Relaxed structures: NbMnSe5

In NbMnSe5, every Nb atom was replaced by V, Sb or Ta. Each began in the structure of NbMnSe5, and the atoms and the lattice relaxed within its symmetry.

NbMnSe5 (P21/m), spin-polarized, not the ground state, relaxed in rVV10:
{"group": "P2_1/m", "cell": {"a": 9.296, "b": 3.572, "c": 10.548, "beta": 115.77}, "sites": [["Mn", "2e", 0.32, 0.75, 0.395], ["Nb", "2e", 0.1012, 0.75, 0.8648], ["Se", "2e", 0.1121, 0.75, 0.1333], ["Se", "2e", 0.1377, 0.25, 0.415], ["Se", "2e", 0.222, 0.25, 0.7443], ["Se", "2e", 0.3365, 0.25, 0.0014], ["Se", "2e", 0.4796, 0.25, 0.3455]]}

VMnSe5 (P21/m), spin-polarized, relaxed in rVV10:
{"group": "P2_1/m", "cell": {"a": 9.079, "b": 3.581, "c": 10.37, "beta": 115.34}, "sites": [["Mn", "2e", 0.0724, 0.75, 0.389], ["Se", "2e", 0.0274, 0.75, 0.1314], ["Se", "2e", 0.1361, 0.75, 0.6489], ["Se", "2e", 0.2734, 0.25, 0.409], ["Se", "2e", 0.3288, 0.75, 0.999], ["Se", "2e", 0.4659, 0.75, 0.2507], ["V", "2e", 0.2338, 0.25, 0.1318]]}

SbMnSe5 (P21/m), spin-polarized, unstable to distortion according to a learned potential, relaxed in rVV10:
{"group": "P2_1/m", "cell": {"a": 9.494, "b": 3.779, "c": 10.581, "beta": 108.58}, "sites": [["Mn", "2e", 0.3489, 0.75, 0.3899], ["Sb", "2e", 0.0059, 0.25, 0.1725], ["Se", "2e", 0.1742, 0.25, 0.7421], ["Se", "2e", 0.1809, 0.25, 0.427], ["Se", "2e", 0.2166, 0.75, 0.1397], ["Se", "2e", 0.3943, 0.25, 0.94], ["Se", "2e", 0.4855, 0.75, 0.6353]]}

VMnSe5 (P21/m), held on the lattice of NbMnSe5, spin-polarized, relaxed in r2SCAN+rVV10:
{"group": "P2_1/m", "cell": {"a": 9.193, "b": 3.534, "c": 10.512, "beta": 115.61}, "sites": [["Mn", "2e", 0.3174, 0.75, 0.3844], ["Se", "2e", 0.1059, 0.75, 0.1292], ["Se", "2e", 0.1379, 0.25, 0.4027], ["Se", "2e", 0.2045, 0.25, 0.749], ["Se", "2e", 0.3165, 0.25, 0.991], ["Se", "2e", 0.4922, 0.25, 0.3567], ["V", "2e", 0.0929, 0.75, 0.8663]]}

VMnSe5 (P21/m), held on the lattice of NbMnSe5, spin-polarized, relaxed in rVV10:
{"group": "P2_1/m", "cell": {"a": 9.296, "b": 3.572, "c": 10.548, "beta": 115.77}, "sites": [["Mn", "2e", 0.3189, 0.75, 0.3884], ["Se", "2e", 0.105, 0.75, 0.1306], ["Se", "2e", 0.1399, 0.25, 0.4072], ["Se", "2e", 0.2047, 0.25, 0.7457], ["Se", "2e", 0.3205, 0.25, 0.9942], ["Se", "2e", 0.4879, 0.25, 0.3521], ["V", "2e", 0.0959, 0.75, 0.8661]]}
